Relaxed structures: F-43m ZnS(100) on Cmc21 SrBi2Ta2O9(100)

2 cells of ZnS(100) on 1 of SrBi2Ta2O9(100), with [001] along [001]; the film is strained by +3.0% and +2.8% in the plane and −3.6% along its normal. The learned potential PET-MAD placed the film on the substrate, for up to three pairs of terminations. DFT then relaxed up to 6 Å on each side of the interface, with the rest of the substrate held and the rest of the film rigid, and the same atoms of each slab alone.

The strained slab of F-43m ZnS(100) alone (14 S and 14 Zn atoms), relaxed in r2SCAN+rVV10:
28
Lattice="5.518 0 0 0 5.5331 0 0 0 32" pbc="T T F"
S 3.218 5.348 6.732
Zn 4.261 0.852 8.323
Zn 2.181 4.295 8.318
S 3.217 2.572 9.521
S 0.462 5.34 9.523
Zn 1.818 1.21 10.829
Zn 4.619 3.934 10.826
S 0.458 2.573 12.136
S 3.219 5.339 12.105
Zn 4.597 1.189 13.412
Zn 1.838 3.955 13.412
S 3.218 2.572 14.706
S 0.459 5.338 14.706
Zn 1.838 1.189 16
Zn 4.597 3.955 16
S 0.459 2.572 17.294
S 3.218 5.338 17.294
Zn 4.597 1.189 18.589
Zn 1.838 3.955 18.589
S 3.217 2.572 19.864
S 0.458 5.338 19.896
Zn 1.855 1.21 21.172
Zn 4.574 3.935 21.174
S 0.459 2.575 22.481
S 3.215 5.342 22.479
Zn 4.933 0.858 23.679
Zn 1.499 4.3 23.682
S 0.447 5.336 25.268

The interface (8 Bi, 36 O, 14 S, 4 Sr, 8 Ta and 14 Zn atoms), relaxed in r2SCAN+rVV10:
84
Lattice="5.518 0 0 0 5.5331 0 0 0 56" pbc="T T F"
O 1.394 0.342 6.526
O 4.155 5.213 6.526
Bi 5.297 0.95 7.635
Bi 2.537 4.596 7.624
O 2.872 0.779 8.937
O 0.115 4.758 8.937
Ta 2.834 1.353 10.738
O 4.294 2.709 10.676
O 1.533 2.82 10.682
Ta 0.074 4.178 10.736
O 1.445 0.042 11.196
O 4.205 5.49 11.197
Sr 0.034 1.392 12.814
O 2.891 1.611 12.814
O 0.132 3.922 12.814
Sr 2.792 4.141 12.814
O 1.41 0.084 14.526
O 4.169 5.449 14.526
Ta 2.833 1.373 14.915
O 4.364 2.648 14.915
O 1.605 2.885 14.915
Ta 0.073 4.16 14.915
O 2.911 1.032 16.764
O 0.152 4.501 16.764
Bi 5.305 1.216 17.758
Bi 2.546 4.317 17.758
O 1.296 0.055 19.035
O 4.055 2.712 18.97
O 1.296 2.821 18.97
O 4.055 5.478 19.035
Bi 2.546 1.55 20.246
Bi 5.305 3.983 20.246
O 0.152 1.734 21.241
O 2.911 3.799 21.241
O 1.605 0.118 23.09
Ta 0.073 1.393 23.089
Ta 2.833 4.14 23.089
O 4.364 5.415 23.09
O 4.169 2.682 23.478
O 1.41 2.851 23.478
O 0.132 1.156 25.191
Sr 2.792 1.375 25.191
Sr 0.034 4.158 25.191
O 2.891 4.378 25.191
O 4.228 2.749 26.829
O 1.447 2.783 26.838
Ta 0.064 1.399 27.277
Ta 2.811 4.11 27.282
O 1.461 5.53 27.324
O 4.245 5.51 27.304
O 0.118 1.95 29.107
O 2.963 3.62 29.076
Bi 5.275 3.975 29.733
O 1.336 4.097 31.222
Bi 2.51 2.344 31.256
O 4.37 3.244 31.507
Zn 0.187 4.036 32.885
S 4.401 0.131 33.661
S 1.777 2.681 33.839
Zn 3.188 4.212 35.016
Zn 0.307 1.259 35.071
S 4.516 2.761 36.325
S 1.751 5.492 36.355
Zn 3.133 1.372 37.623
Zn 0.37 4.114 37.642
S 1.75 2.741 38.924
S 4.509 5.507 38.924
Zn 0.37 1.357 40.219
Zn 3.129 4.124 40.219
S 4.509 2.741 41.513
S 1.75 5.507 41.513
Zn 3.129 1.357 42.807
Zn 0.37 4.124 42.807
S 1.75 2.741 44.101
S 4.509 5.507 44.101
Zn 0.369 1.358 45.396
Zn 3.128 4.126 45.373
S 4.496 2.752 46.686
S 1.759 5.497 46.687
Zn 3.124 1.361 47.996
Zn 0.365 4.126 47.995
S 4.623 0.095 49.332
S 1.628 2.627 49.333
Zn 3.127 4.127 49.495

The strained slab of F-43m ZnS(100) alone (14 S and 14 Zn atoms), relaxed in r2SCAN+rVV10:
28
Lattice="5.518 0 0 0 5.5331 0 0 0 30.24" pbc="T T F"
Zn 0.352 4.109 7.138
S 4.375 0.077 7.299
S 1.851 2.608 7.296
Zn 0.357 1.339 8.632
Zn 3.114 4.107 8.632
S 4.503 2.733 9.947
S 1.726 5.481 9.948
Zn 3.115 1.34 11.228
Zn 0.356 4.106 11.25
S 1.734 2.722 12.531
S 4.492 5.488 12.531
Zn 0.354 1.338 13.825
Zn 3.113 4.105 13.825
S 4.492 2.722 15.12
S 1.734 5.488 15.12
Zn 3.113 1.338 16.414
Zn 0.354 4.105 16.414
S 1.734 2.722 17.708
S 4.492 5.488 17.708
Zn 0.353 1.339 19.003
Zn 3.112 4.107 18.98
S 4.479 2.733 20.293
S 1.742 5.478 20.294
Zn 3.108 1.341 21.603
Zn 0.349 4.107 21.602
S 4.607 0.076 22.939
S 1.612 2.608 22.94
Zn 3.111 4.108 23.102
